Relaxed structures from a DFT study of one Zn atom on free-standing monolayer h-BN with a four-atom hole (one N and its three neighbours) whose 6 rim atoms each carry one H

They can include metastable forms and reference structures, such as a clean host or a free molecule. Learned potentials proposed many of the starting structures, and made any amorphous part.

A slab (B33H6N35Zn), relaxed in r2SCAN+rVV10:
75
Lattice="14.9964 0 0 -7.4982 12.9873 0 0 0 14" pbc="T T F"
H 1.273 1.414 5.106
H 13.715 1.299 5.51
N 1.262 2.339 5.501
N -1.258 2.275 5.759
B -0.001 2.967 5.769
B 2.517 2.924 5.907
N 3.747 2.164 6.076
N 0.007 4.359 6.133
B 3.764 0.719 6.223
B 5.003 2.881 6.228
B 12.505 2.891 6.179
N 2.513 4.344 6.17
B 1.262 5.065 6.223
H 7.961 11.268 6.228
B 6.263 0.715 6.297
N 6.257 2.16 6.301
N -2.49 4.329 6.327
N 5.009 4.325 6.321
B -1.243 5.057 6.299
B 3.761 5.051 6.329
N -2.482 12.981 6.266
B 8.761 0.712 6.437
N 11.283 2.144 6.426
N 8.764 2.156 6.43
B 7.51 2.878 6.391
B 10.022 2.871 6.437
N 7.509 4.321 6.448
N -1.24 6.491 6.426
N 1.259 6.494 6.388
B 0.009 7.212 6.431
N -6.177 10.778 6.413
N -3.715 10.8 6.422
N -1.234 10.815 6.415
B -4.958 11.515 6.398
B -2.479 11.536 6.369
B 0.012 11.537 6.422
N -4.933 12.939 6.364
N 0.013 12.98 6.369
H 1.707 0.445 6.545
N 10.011 4.317 6.454
B 6.258 5.043 6.453
B 8.759 5.041 6.499
B 11.259 5.042 6.454
N -3.738 6.482 6.531
N 3.757 6.486 6.471
B -2.489 7.206 6.493
B 2.507 7.208 6.475
N -2.486 8.645 6.494
N 0.008 8.652 6.474
B -3.734 9.362 6.502
B -1.24 9.372 6.461
B 1.255 9.372 6.514
N 1.255 10.814 6.504
N 6.256 6.483 6.588
N 8.755 6.485 6.586
B 5.003 7.202 6.595
B 10.009 7.202 6.588
N -4.986 8.643 6.597
N 2.501 8.646 6.562
B 8.756 9.363 6.609
B 2.498 11.534 6.606
N 2.505 12.978 6.557
B 11.252 0.711 6.672
B 7.504 7.211 6.659
N 4.993 8.636 6.742
B 3.743 9.36 6.698
N 7.499 8.658 6.784
N 3.728 10.8 6.761
B 6.23 9.349 6.959
B 4.941 11.509 7.074
N 4.916 12.943 7.057
H 13.249 0.464 7.304
N 6.123 10.737 7.325
H 6.936 11.201 7.695
Zn 0.451 2.013 8.894

A slab (B33H6N35Zn), relaxed in r2SCAN+rVV10:
75
Lattice="14.9964 0 0 -7.4982 12.9873 0 0 0 14" pbc="T T F"
H 1.264 1.366 5.119
H 13.706 1.265 5.495
N 1.253 2.302 5.487
N -1.268 2.245 5.732
B -0.01 2.936 5.737
B 2.506 2.895 5.882
N 3.736 2.139 6.061
B 12.495 2.865 6.141
N -0.003 4.334 6.079
N 2.503 4.32 6.12
B 3.754 0.696 6.223
B 4.992 2.857 6.197
B -1.254 5.033 6.24
B 1.252 5.041 6.163
N -2.493 12.957 6.245
B 6.253 0.692 6.262
N 6.247 2.136 6.266
N 4.999 4.301 6.277
N 12.496 4.304 6.277
B 3.75 5.027 6.276
N 1.249 6.471 6.313
H 7.952 11.253 6.268
B -2.489 11.513 6.342
N 0.003 12.957 6.32
B 8.75 0.689 6.389
N 8.754 2.132 6.387
N 11.273 2.119 6.39
B 10.012 2.847 6.396
B 7.5 2.855 6.351
N 7.498 4.297 6.407
N 10.001 4.293 6.411
B 6.248 5.019 6.41
B 11.249 5.018 6.406
N -1.251 6.467 6.358
N 3.747 6.463 6.407
B -2.5 7.182 6.436
B -0.002 7.188 6.357
B 2.497 7.185 6.403
N -2.496 8.622 6.443
N -0.002 8.628 6.399
B -1.25 9.348 6.402
B 1.245 9.348 6.44
N -6.187 10.759 6.441
N -3.724 10.777 6.412
N -1.244 10.791 6.364
N 1.245 10.79 6.435
B -4.967 11.494 6.417
B 0.001 11.514 6.365
N -4.941 12.919 6.396
B 8.748 5.018 6.459
N 6.245 6.459 6.544
N 11.248 6.459 6.482
B 4.993 7.178 6.541
N 2.491 8.622 6.487
B -3.744 9.339 6.475
B 2.487 11.509 6.546
N 2.494 12.953 6.507
H 1.703 0.427 6.59
B 11.24 0.686 6.634
N 8.744 6.462 6.55
B 7.493 7.187 6.626
B 9.998 7.179 6.552
N 10 8.619 6.575
B 3.732 9.336 6.636
B 8.746 9.34 6.607
N 4.981 8.612 6.69
N 3.716 10.776 6.705
N 7.487 8.633 6.766
B 6.216 9.322 6.932
B 4.925 11.483 7.04
N 4.899 12.917 7.029
H 13.23 0.437 7.29
N 6.101 10.708 7.309
H 6.905 11.167 7.703
Zn 0.393 2.052 8.881

A slab (B33H6N35Zn), relaxed in r2SCAN+rVV10:
75
Lattice="14.9964 0 0 -7.4982 12.9873 0 0 0 14" pbc="T T F"
H 1.275 1.405 5.11
H 13.716 1.293 5.519
N 1.264 2.335 5.496
N -1.257 2.271 5.761
B 0.001 2.964 5.761
B 2.519 2.922 5.897
N 3.749 2.164 6.07
N 2.515 4.345 6.15
N 0.009 4.36 6.113
B 3.766 0.72 6.223
B 5.005 2.882 6.218
B 12.508 2.89 6.177
B 1.264 5.066 6.199
B 6.265 0.716 6.287
N 6.259 2.161 6.292
N -2.488 4.329 6.316
N 5.011 4.325 6.307
B -1.241 5.058 6.279
B 3.763 5.051 6.31
H 7.962 11.273 6.261
N -2.48 12.981 6.258
B 8.762 0.713 6.431
N 11.286 2.144 6.429
N 8.766 2.156 6.426
B 7.512 2.879 6.385
B 10.024 2.871 6.436
N 7.511 4.321 6.442
B 6.26 5.043 6.445
B 11.261 5.043 6.445
N -1.239 6.492 6.401
N 1.261 6.495 6.36
B 0.01 7.213 6.404
N 0.01 8.652 6.447
B -1.238 9.373 6.44
N -6.176 10.781 6.437
N -3.713 10.801 6.421
N -1.232 10.815 6.397
B -4.956 11.517 6.411
B -2.477 11.537 6.36
B 0.014 11.538 6.406
N -4.93 12.942 6.378
N 0.015 12.981 6.358
N 10.014 4.317 6.451
B 8.761 5.042 6.496
N -3.736 6.483 6.519
N 3.759 6.487 6.451
B -2.488 7.206 6.474
B 2.509 7.209 6.452
N -2.484 8.646 6.476
N 2.503 8.646 6.542
B -3.732 9.363 6.496
B 1.257 9.372 6.492
N 1.257 10.814 6.487
H 1.712 0.449 6.564
N 6.258 6.483 6.582
N 8.757 6.486 6.585
B 5.005 7.203 6.584
B 10.011 7.203 6.583
N -4.984 8.644 6.597
B 8.758 9.364 6.621
B 2.499 11.534 6.599
N 2.507 12.978 6.555
B 11.253 0.711 6.677
B 7.505 7.211 6.659
N 4.994 8.636 6.736
B 3.744 9.361 6.688
N 7.5 8.658 6.793
N 3.729 10.8 6.758
B 6.23 9.348 6.966
B 4.94 11.508 7.082
N 4.914 12.942 7.069
H 13.247 0.463 7.322
N 6.119 10.734 7.339
H 6.929 11.195 7.72
Zn 0.475 2.095 8.89
